Relaxed surfaces of Zn10Ni3O16 (C2/m)

Miller indices refer to the conventional cell with roughly a = 24.7 Å, b = 5.9 Å, c = 8.5 Å, beta = 110.1°. A slab's termination, or an adsorbate's site, needn't be the most stable one. Unless it was free, the lattice is the bulk crystal's, which may come from another functional.

A (310) slab (18 Ni, 96 O and 60 Zn atoms), relaxed in r2SCAN+U with the first 65 atoms held:
174
Lattice="8.4672 0 0 4.2421 14.643 0 0 0 28.011" pbc="T T F"
O 4.253 7.763 11.267
Zn 10.592 7.61 11.417
O 8.468 7.505 11.593
O 6.595 5.548 11.704
Ni 8.476 5.604 11.748
O 1.889 5.661 11.791
O 8.483 3.704 11.902
Zn 6.36 3.599 12.078
O 4.231 3.445 12.228
O 2.341 1.456 12.309
Ni 4.195 1.533 12.369
O 6.069 1.52 12.358
O 8.496 14.272 12.548
Zn 5.407 6.756 12.631
Zn 6.313 14.173 12.672
Zn 10.642 14.164 12.666
Zn 4.263 12.029 12.931
O 6.568 12.026 12.93
O 10.37 12.035 12.936
O 4.234 14.064 12.865
O 4.231 9.996 13.012
Zn 6.413 9.902 13.14
Zn 10.551 9.911 13.147
Zn 8.467 12.21 13.07
Zn 1.16 2.659 13.232
O 8.492 9.744 13.295
Ni 8.435 7.866 13.482
O 10.31 7.878 13.492
O 8.468 5.947 13.623
O 6.576 7.959 13.554
Zn 2.124 5.805 13.77
O 4.253 5.7 13.957
O 6.12 3.734 14.056
Ni 4.242 3.797 14.105
O 2.364 3.86 14.153
O 4.231 1.893 14.252
Zn 6.36 1.788 14.439
O 8.483 1.646 14.586
O 6.15 14.277 14.656
Ni 4.291 14.37 14.727
O 10.883 14.358 14.718
O 4.234 12.492 14.914
Zn 7.325 4.934 14.977
Zn 4.26 10.026 15.139
Zn 6.313 12.334 15.069
Zn 10.642 12.326 15.062
O 8.496 12.24 15.197
O 8.492 8.172 15.344
O 6.158 10.21 15.28
Zn 8.463 10.208 15.278
O 10.823 10.202 15.274
Zn 6.413 8.063 15.537
Zn 10.551 8.072 15.544
Zn 3.078 0.837 15.578
O 4.231 7.964 15.661
Ni 4.289 6.06 15.84
O 2.415 6.074 15.851
O 6.143 6.137 15.9
O 4.253 4.148 15.981
Zn 2.124 3.994 16.131
O 8.468 3.889 16.307
O 6.595 1.932 16.418
O 1.889 2.046 16.505
Ni 8.476 1.989 16.462
O 8.483 0.088 16.617
O 6.62 8.863 6.926
O 10.015 9.302 7.046
Zn 6.272 6.981 7.346
Ni 8.426 8.823 7.316
O 8.288 7.065 7.463
O 2.353 4.966 7.559
O 4.229 6.876 7.64
O 5.988 5.008 7.689
O 4.172 3.176 7.79
Zn 2.083 3.083 7.949
Ni 4.133 5.037 7.86
Zn 6.296 3.094 7.975
O 8.454 2.982 8.138
O 2.309 0.93 8.166
O 6.133 1.051 8.202
Zn 8.37 1.055 8.203
Zn 4.212 1.175 8.257
Zn 5.842 9.938 8.257
O 4.163 13.807 8.316
Zn 10.651 13.49 8.439
Zn 6.226 13.603 8.374
Zn 9.708 6.219 8.464
O 8.575 13.391 8.509
O 6.585 11.681 8.626
Zn 10.738 9.494 8.83
O 10.285 11.502 8.83
Ni 8.456 11.553 8.826
O 8.313 9.63 8.957
O 4.283 9.276 9.251
O 6.104 7.312 9.391
Ni 4.233 7.364 9.425
O 2.354 7.513 9.408
O 4.193 5.471 9.64
Zn 6.441 5.384 9.698
O 1.901 3.214 9.94
O 8.516 5.224 9.89
O 6.643 3.321 10.021
Ni 8.514 3.314 10.021
Zn 2.086 1.276 10.326
Zn 6.359 1.297 10.326
O 8.449 1.448 10.261
Zn 7.313 8.472 10.359
Zn 4.229 13.776 10.42
O 4.237 1.236 10.491
Zn 8.488 13.863 10.519
O 6.164 13.807 10.556
O 10.768 13.817 10.597
O 8.428 11.845 10.682
Zn 6.358 11.738 10.755
Zn 10.571 11.678 10.829
Zn 3.031 4.38 10.935
O 4.24 11.584 10.94
Ni 4.283 9.675 11.13
O 10.887 9.685 11.129
O 6.148 9.797 11.141
Zn 6.354 0.005 16.846
O 8.516 14.461 16.914
O 6.602 12.418 17.11
O 10.341 12.55 17.066
Ni 8.471 12.555 17.079
Zn 5.437 3.191 17.289
O 8.499 10.658 17.271
Zn 6.382 10.424 17.374
Zn 10.585 10.518 17.412
O 4.299 10.353 17.533
O 6.584 8.415 17.639
O 10.439 8.423 17.626
O 4.255 6.338 17.72
Zn 4.218 8.336 17.721
Zn 8.513 8.352 17.771
Zn 5.327 13.764 17.808
Zn 2.143 6.272 17.91
Zn 6.387 6.285 17.888
O 8.504 6.148 17.957
O 1.841 4.269 18.175
Ni 8.441 4.261 18.18
O 8.454 2.358 18.322
O 6.584 4.35 18.279
Zn 2.084 2.204 18.482
O 4.289 2.076 18.586
O 2.379 0.19 18.817
Ni 4.244 0.173 18.805
O 6.172 0.022 18.9
O 8.449 12.948 18.96
Zn 10.896 12.82 19.135
O 4.568 12.538 19.217
Ni 4.297 10.688 19.336
O 10.958 10.893 19.403
Zn 6.681 12.338 19.42
O 6.138 10.506 19.582
O 4.06 8.873 19.713
Zn 6.551 8.651 19.833
Zn 10.567 8.659 19.81
O 8.627 8.397 19.905
Zn 7.378 1.213 19.95
Zn 4.362 6.302 19.972
O 2.442 6.466 20.016
Zn 8.422 6.51 20.02
O 6.231 6.737 20.021
O 8.478 4.584 20.078
Zn 2.16 4.524 20.238
Zn 6.489 4.261 20.271
Ni 4.358 2.491 20.377
O 2.51 2.665 20.481
O 4.484 4.344 20.457
O 4.085 0.646 20.609
O 6.13 2.415 20.715
O 0.264 0.342 20.845
Zn 2.032 0.746 20.769

A (310) slab (18 Ni, 96 O and 60 Zn atoms), relaxed in r2SCAN+U with the first 68 atoms held:
174
Lattice="8.4672 0 0 4.2421 14.643 0 0 0 28.0408" pbc="T T F"
Zn 2.171 4.267 11.26
Zn 6.309 4.276 11.267
Zn 11.545 11.683 11.301
O 8.456 4.167 11.384
O 1.901 2.341 11.623
O 6.64 2.277 11.574
Ni 8.514 2.263 11.563
O 8.478 0.351 11.704
Zn 6.35 0.198 11.854
O 4.226 0.093 12.03
O 6.595 12.779 12.141
Ni 8.476 12.835 12.184
O 10.357 12.892 12.228
O 8.483 10.935 12.339
Zn 6.36 10.83 12.515
O 10.808 8.687 12.746
O 4.231 10.676 12.665
Ni 4.195 8.764 12.806
O 6.069 8.75 12.795
O 4.254 6.86 12.985
Zn 2.071 6.761 13.109
Zn 6.4 6.752 13.102
Zn 5.407 13.987 13.068
O 8.459 6.652 13.302
O 8.456 2.584 13.449
O 2.326 4.614 13.366
O 6.128 4.622 13.373
Zn 8.488 4.617 13.368
Zn 4.225 4.798 13.507
Zn 2.171 2.49 13.577
Zn 6.309 2.499 13.584
O 4.25 2.332 13.732
Zn 9.627 9.89 13.669
Ni 4.193 0.454 13.919
O 6.068 0.466 13.929
O 2.334 0.547 13.991
O 8.468 13.178 14.06
Zn 10.592 13.036 14.207
O 4.253 12.931 14.394
Ni 4.242 11.028 14.542
O 6.12 10.965 14.493
O 10.831 11.091 14.59
O 4.231 9.124 14.689
Zn 6.36 9.019 14.876
O 8.483 8.877 15.023
O 10.375 6.865 15.092
O 6.641 6.946 15.154
Ni 8.516 6.958 15.164
O 8.459 5.08 15.351
Zn 7.325 12.165 15.414
Zn 2.071 4.922 15.506
Zn 6.4 4.914 15.499
Zn 8.485 2.614 15.576
O 4.254 4.828 15.634
O 1.916 2.798 15.717
Zn 4.221 2.795 15.715
O 6.581 2.79 15.71
O 4.25 0.76 15.781
Zn 2.171 0.651 15.974
Zn 6.309 0.66 15.981
Zn 3.078 8.068 16.015
O 8.456 0.552 16.098
Ni 4.289 13.291 16.277
O 10.882 13.305 16.288
O 6.143 13.368 16.337
O 4.253 11.379 16.418
Zn 10.592 11.225 16.568
O 8.468 11.12 16.744
O 8.184 3.686 7.143
Zn 6.404 3.404 7.25
O 4.383 3.542 7.391
O 2.329 1.656 7.459
O 5.917 1.561 7.598
Ni 4.129 1.705 7.745
Zn 6.32 14.372 7.856
O 8.272 14.522 7.902
O 10.869 12.259 7.96
Zn 1.128 2.995 8.128
O 6.043 12.297 8.109
O 4.307 14.16 8.07
O 4.211 10.458 8.225
Ni 4.189 12.321 8.268
Zn 6.319 10.355 8.41
Zn 10.576 10.391 8.397
O 10.783 8.181 8.618
Zn 8.458 8.316 8.649
O 8.479 10.245 8.571
O 6.128 8.311 8.652
Zn 4.212 8.452 8.708
Zn 9.716 13.577 8.725
Zn 2.031 6.179 8.803
O 8.403 6.435 8.764
O 4.348 5.973 8.893
Zn 6.409 6.16 8.87
O 2.319 4.267 9.102
Ni 4.219 4.111 9.171
O 6.086 4.096 9.241
Zn 6.435 1.938 9.483
O 4.206 2.204 9.489
O 8.507 1.852 9.714
O 6.125 14.538 9.868
Ni 4.272 14.606 9.876
O 10.86 14.639 9.897
Zn 6.48 12.622 10.13
O 4.264 12.689 10.056
O 8.531 12.472 10.324
O 10.391 10.465 10.38
O 6.659 10.564 10.453
Ni 8.532 10.569 10.458
Zn 3.071 1.105 10.747
O 8.466 8.713 10.699
Zn 8.48 6.273 10.816
Zn 6.393 8.522 10.765
Zn 10.547 8.512 10.769
Zn 4.222 6.442 10.937
O 4.246 8.457 10.928
O 4.208 4.451 11.046
O 1.939 6.395 11.012
O 6.549 6.407 11.029
O 6.591 9.17 16.89
Ni 8.482 9.242 16.901
O 8.427 7.356 17.031
O 10.369 9.242 17.047
Zn 6.307 7.22 17.216
O 4.253 7.017 17.26
O 2.358 5.029 17.543
Ni 4.231 5.129 17.507
O 6.102 5.135 17.492
O 4.262 3.232 17.7
Zn 5.382 10.445 17.715
Zn 2.135 3.055 17.829
Zn 6.356 3.107 17.819
O 8.511 2.963 17.963
Zn 8.476 0.943 18.137
O 2.315 1.032 18.084
O 6.189 1.016 18.058
Zn 4.252 0.994 18.18
Zn 9.566 6.415 18.204
O 4.254 13.581 18.16
Zn 6.361 13.518 18.34
Zn 10.611 13.535 18.328
O 8.463 13.4 18.372
Ni 8.434 11.541 18.621
O 10.287 11.558 18.591
O 6.56 11.571 18.746
O 8.476 9.607 18.769
O 4.33 9.246 19.081
Zn 10.541 9.278 19.104
Ni 4.253 7.368 19.19
O 6.155 7.279 19.31
O 4.278 5.487 19.375
O 2.409 7.279 19.427
Zn 6.611 5.4 19.52
O 8.706 5.191 19.631
Ni 8.524 3.319 19.767
O 6.703 3.451 19.842
Zn 6.945 8.963 19.75
Zn 2.424 5.09 19.874
O 1.898 3.205 20.003
O 8.335 1.479 20.14
Zn 6.304 1.383 20.203
O 4.352 1.071 20.312
Zn 2.309 1.306 20.253
Zn 8.537 13.827 20.437
O 10.82 13.805 20.444
O 8.47 11.901 20.5
Zn 4.288 13.753 20.468
O 6.203 14.003 20.474
Zn 10.609 11.82 20.653
Ni 4.327 10.029 20.764
Zn 6.427 11.779 20.778
O 11.001 9.989 20.867
O 6.109 9.876 21.133
O 4.409 11.835 21.078

A (10-1) slab (18 Ni, 96 O and 60 Zn atoms), relaxed in r2SCAN+U with the first 58 atoms held:
174
Lattice="5.9409 0 0 0 23.2384 0 0 0 25.5738" pbc="T T F"
Zn 2.97 13.046 11.224
Zn 2.97 21.78 11.235
O 0 0.072 11.95
O 0 2.862 11.9
O 0 8.746 11.904
O 2.97 5.786 11.962
O 0 11.54 11.952
O 0 14.579 11.973
O 2.97 17.427 11.983
O 0 20.281 11.971
Zn 1.51 7.343 12.144
Zn 4.431 7.343 12.144
Zn 1.511 15.869 12.137
Zn 4.43 15.869 12.137
Zn 1.488 1.382 12.19
Zn 4.453 1.382 12.19
Zn 1.46 4.261 12.233
Zn 4.481 4.261 12.233
Zn 1.483 10.221 12.186
Zn 4.458 10.221 12.186
Zn 1.46 18.973 12.239
Zn 4.481 18.973 12.239
O 2.97 0.064 12.424
O 0 5.818 12.415
O 2.97 11.532 12.427
O 2.97 14.561 12.406
O 0 17.415 12.394
O 2.97 20.263 12.403
O 2.97 2.858 12.472
O 2.97 8.742 12.476
Zn 0 13.063 13.142
Zn 0 21.796 13.153
O 1.691 1.404 14.314
O 4.25 1.404 14.314
Ni 2.97 2.841 14.348
O 1.679 4.217 14.292
O 4.262 4.217 14.292
Zn 2.97 5.792 14.322
Zn 0 6.037 14.319
O 1.669 7.356 14.291
O 4.272 7.356 14.291
O 1.695 10.189 14.315
O 4.246 10.189 14.315
Ni 2.97 11.61 14.305
O 1.695 13.031 14.295
O 4.246 13.031 14.295
Ni 2.97 14.462 14.26
O 1.669 15.864 14.32
O 4.272 15.864 14.32
Zn 0 17.183 14.292
Zn 2.97 17.428 14.289
O 1.679 19.003 14.318
O 4.262 19.003 14.318
Ni 2.97 20.379 14.263
O 1.691 21.815 14.297
O 4.25 21.815 14.297
Ni 2.97 23.229 14.305
Ni 2.97 8.758 14.35
O 2.97 3.078 7.645
O 2.97 8.569 7.65
O 2.97 14.648 7.57
O 2.97 20.211 7.572
Zn 0 1.366 7.738
Zn 0 10.236 7.734
O 0 5.784 7.823
O 2.97 11.793 7.84
O 0 17.432 7.806
O 2.97 23.074 7.849
Zn 1.532 4.335 7.916
Zn 4.409 4.335 7.916
Zn 1.564 7.298 7.992
Zn 4.377 7.298 7.992
Zn 1.632 13.152 8.036
Zn 4.309 13.152 8.036
Zn 1.52 15.952 7.999
Zn 4.421 15.952 7.999
Zn 1.503 18.903 7.966
Zn 4.438 18.903 7.966
Zn 1.638 21.703 8.042
Zn 4.302 21.703 8.042
O 0 3.087 8.12
O 0 8.513 8.115
O 0 11.948 8.142
O 0 22.894 8.146
O 2.97 5.803 8.196
O 0 14.544 8.2
O 2.97 17.442 8.195
O 0 20.303 8.206
Zn 2.97 1.511 8.728
Zn 2.97 10.128 8.743
O 1.241 1.404 9.97
O 4.7 1.404 9.97
Ni 0 2.88 10.042
Zn 0 5.808 9.961
Ni 0 8.731 10.042
O 1.242 10.212 9.972
O 4.699 10.212 9.972
Zn 0 17.423 10.018
O 1.311 4.248 10.128
O 4.63 4.248 10.128
Zn 2.97 5.599 10.087
O 1.298 7.377 10.106
O 4.643 7.377 10.106
Ni 0 11.684 10.085
O 1.273 13.088 10.116
O 4.668 13.088 10.116
Ni 0 14.504 10.12
O 1.305 15.862 10.075
O 4.636 15.862 10.075
Zn 2.97 17.575 10.104
O 1.314 18.978 10.094
O 4.627 18.978 10.094
Ni 0 20.343 10.125
O 1.274 21.758 10.119
O 4.667 21.758 10.119
Ni 0 23.164 10.085
Zn 0 1.445 15.385
Zn 0 10.111 15.4
O 2.97 14.511 16.133
O 2.97 2.959 16.234
O 0 5.789 16.197
O 2.97 8.642 16.208
O 2.97 11.666 16.169
O 0 17.407 16.185
O 2.97 20.355 16.161
O 2.97 23.174 16.183
Zn 1.438 4.292 16.333
Zn 4.503 4.292 16.333
Zn 1.438 18.886 16.334
Zn 4.503 18.886 16.334
O 0 11.695 16.508
Zn 1.545 13.018 16.462
Zn 4.396 13.018 16.462
Zn 1.536 21.825 16.454
Zn 4.405 21.825 16.454
O 0 23.125 16.521
O 0 2.947 16.587
Zn 1.576 7.286 16.598
Zn 4.365 7.286 16.598
O 0 8.591 16.571
O 0 14.499 16.645
Zn 1.581 15.951 16.598
Zn 4.36 15.951 16.598
O 2.97 5.71 16.663
O 2.97 17.539 16.669
O 0 20.308 16.675
Zn 2.97 1.426 17.443
Zn 2.97 10.165 17.474
Ni 0 11.585 18.305
Ni 0 0.011 18.356
Ni 0 2.789 18.425
Ni 0 8.786 18.359
O 1.224 10.189 18.414
O 4.717 10.189 18.414
Ni 0 14.418 18.444
O 1.225 1.415 18.487
O 4.716 1.415 18.487
Zn 2.97 4.67 18.517
O 1.184 12.982 18.466
O 4.756 12.982 18.466
O 1.227 15.79 18.549
O 4.713 15.79 18.549
Ni 0 20.437 18.509
O 1.182 21.825 18.51
O 4.759 21.825 18.51
O 1.201 4.262 18.616
O 4.74 4.262 18.616
O 1.226 7.429 18.563
O 4.715 7.429 18.563
Zn 2.97 18.726 18.596
O 1.194 18.958 18.639
O 4.747 18.958 18.639
Zn 0 5.884 18.668
Zn 0 17.324 18.685
